Relaxed structures: Al0.5625Ga0.4375Sb/Al0.4375Ga0.5625Sb on GaSb(001)

Each layer is strained to the substrate's lattice, and an alloy is one quasirandom cell.

A superlattice of the two layers (Al23Ga25Sb48), relaxed in r2SCAN:
96
Lattice="8.6394 0 0 0 8.6394 0 0 0 37.0002" pbc="T T T"
Ga 4.326 4.325 0.779
Al 8.636 4.325 0.768
Al 4.325 8.636 0.788
Al 8.636 8.635 0.778
Sb 2.166 4.326 2.309
Sb 6.475 4.322 2.32
Sb 2.159 8.631 2.328
Sb 6.483 8.636 2.34
Al 2.163 2.167 3.863
Ga 6.478 2.169 3.864
Ga 2.163 6.469 3.861
Ga 6.478 6.47 3.865
Sb 4.33 2.166 5.406
Sb 8.631 2.169 5.403
Sb 0.002 6.47 5.393
Sb 4.32 6.472 5.396
Ga 4.325 4.323 6.938
Ga 8.636 4.323 6.938
Al 4.326 8.635 6.944
Al 8.636 8.636 6.943
Sb 2.163 0.001 8.487
Sb 2.161 4.319 8.468
Sb 6.481 4.326 8.478
Sb 6.479 8.629 8.499
Al 2.163 2.166 10.03
Al 6.479 2.164 10.035
Al 2.162 6.473 10.026
Ga 6.477 6.469 10.029
Sb 0.002 2.162 11.581
Sb 4.32 2.169 11.587
Sb 4.329 6.47 11.576
Sb 8.631 6.478 11.569
Ga 4.324 4.324 13.127
Al 8.636 4.325 13.125
Al 4.325 8.635 13.127
Al 8.636 8.635 13.128
Sb 6.478 0.001 14.683
Sb 2.169 4.328 14.664
Sb 6.471 4.32 14.674
Sb 2.163 8.629 14.672
Al 2.166 2.161 16.211
Ga 6.471 2.164 16.216
Ga 2.168 6.475 16.212
Ga 6.471 6.477 16.21
Sb 8.632 2.163 17.744
Sb 8.637 6.478 17.733
Sb 4.326 2.16 17.765
Sb 4.323 6.481 17.755
Ga 4.324 4.324 19.294
Al 8.635 4.325 19.288
Ga 4.324 8.636 19.298
Al 8.635 8.635 19.285
Sb 2.169 4.327 20.824
Sb 6.47 4.323 20.836
Sb 2.165 8.633 20.828
Sb 6.473 8.637 20.839
Al 2.165 2.163 22.37
Ga 6.469 2.164 22.37
Ga 2.168 6.477 22.367
Ga 6.471 6.477 22.371
Sb 4.327 2.161 23.917
Sb 8.628 2.167 23.903
Sb 0 6.473 23.892
Sb 4.319 6.48 23.908
Ga 4.324 4.324 25.441
Ga 8.635 4.325 25.438
Ga 4.324 8.636 25.442
Al 8.634 8.636 25.441
Sb 2.169 0.002 26.977
Sb 2.162 4.32 26.97
Sb 6.477 4.328 26.98
Sb 6.469 8.631 26.989
Al 2.166 2.162 28.526
Al 6.473 2.161 28.53
Al 2.164 6.479 28.522
Ga 6.469 6.477 28.524
Sb 0.001 2.16 30.069
Sb 4.319 2.164 30.089
Sb 4.327 6.478 30.078
Sb 8.628 6.481 30.056
Ga 4.324 4.325 31.621
Al 8.636 4.326 31.611
Ga 4.324 8.636 31.619
Al 8.636 8.635 31.613
Sb 6.471 0.001 33.163
Sb 2.166 4.329 33.15
Sb 6.472 4.32 33.161
Sb 2.169 8.63 33.153
Al 2.167 2.162 34.693
Ga 6.469 2.163 34.697
Ga 2.17 6.477 34.693
Ga 6.47 6.478 34.692
Sb 4.326 2.165 36.247
Sb 8.632 2.158 36.228
Sb 4.323 6.475 36.236
Sb 8.637 6.482 36.216
